Relaxed structures: Ir(111) on Li3PO4(110) (lithiophosphate structure)

The metal film is strained to fit the substrate, and the learned potential PET-MAD placed it. DFT then relaxed the substrate's upper half and the film's two nearest planes, with the rest of the film rigid.

The substrate's slab alone (18 Li, 24 O and 6 P atoms), relaxed in r2SCAN+rVV10:
48
Lattice="0 4.8141 0 -7.978 0 0 0 0 30.716" pbc="T T F"
O -0.697 0.496 5.542
Li -0.429 2.362 5.5
Li -6.888 4.763 5.764
O -6.638 2.904 5.896
O -3.081 0.528 6.429
Li -3.347 2.373 6.387
O -1.699 3.248 6.589
P -1.663 4.804 6.629
O -6.134 0.833 7.226
P -6.155 2.376 7.259
Li -4.468 0.008 7.633
O -4.726 2.889 7.559
O -1.143 0.432 8.03
Li -1.027 2.416 8.252
O -7.118 2.849 8.376
Li -7.283 0.006 8.583
Li -3.927 2.405 9.32
O -4.097 0.448 9.508
Li -2.206 4.809 9.596
O -2.061 2.87 9.834
Li -6.733 2.399 10.225
O -6.485 0.468 10.342
O -5.071 3.226 10.638
P -5.052 4.768 10.617
O -1.557 0.819 11.192
P -1.575 2.361 11.214
O -0.142 2.875 11.488
Li -7.872 4.806 11.605
O -4.568 0.462 11.998
Li -4.419 2.401 12.234
O -2.529 2.853 12.323
Li -2.699 4.811 12.51
Li -7.323 2.411 13.247
O -7.49 0.441 13.456
Li -5.601 0.005 13.577
O -5.484 2.837 13.796
Li -2.158 2.412 14.197
O -1.903 0.478 14.277
O -0.493 3.237 14.605
P -0.472 4.781 14.575
O -4.93 0.84 15.237
P -4.966 2.396 15.197
O -3.548 2.934 15.399
Li -3.281 4.778 15.45
O -7.965 0.491 15.937
Li -7.719 2.353 16.072
O -5.932 2.901 16.282
Li -6.194 4.766 16.332

The strained film alone (24 Ir atoms), relaxed in r2SCAN+rVV10:
24
Lattice="0 4.8141 0 -7.978 0 0 0 0 30.716" pbc="T T F"
Ir -7.822 0.06 18.545
Ir -5.162 0.06 18.545
Ir -2.503 0.06 18.545
Ir -6.492 2.467 18.545
Ir -3.832 2.467 18.545
Ir -1.173 2.467 18.545
Ir -7.822 1.645 20.717
Ir -5.163 1.645 20.717
Ir -2.504 1.645 20.717
Ir -6.493 4.052 20.717
Ir -3.833 4.052 20.717
Ir -1.174 4.052 20.717
Ir -6.493 0.821 22.889
Ir -3.834 0.821 22.889
Ir -1.174 0.821 22.889
Ir -7.823 3.228 22.889
Ir -5.163 3.228 22.889
Ir -2.504 3.228 22.889
Ir -7.823 0.019 25.103
Ir -5.163 0.019 25.103
Ir -2.504 0.019 25.103
Ir -6.493 2.426 25.103
Ir -3.834 2.426 25.103
Ir -1.174 2.426 25.103
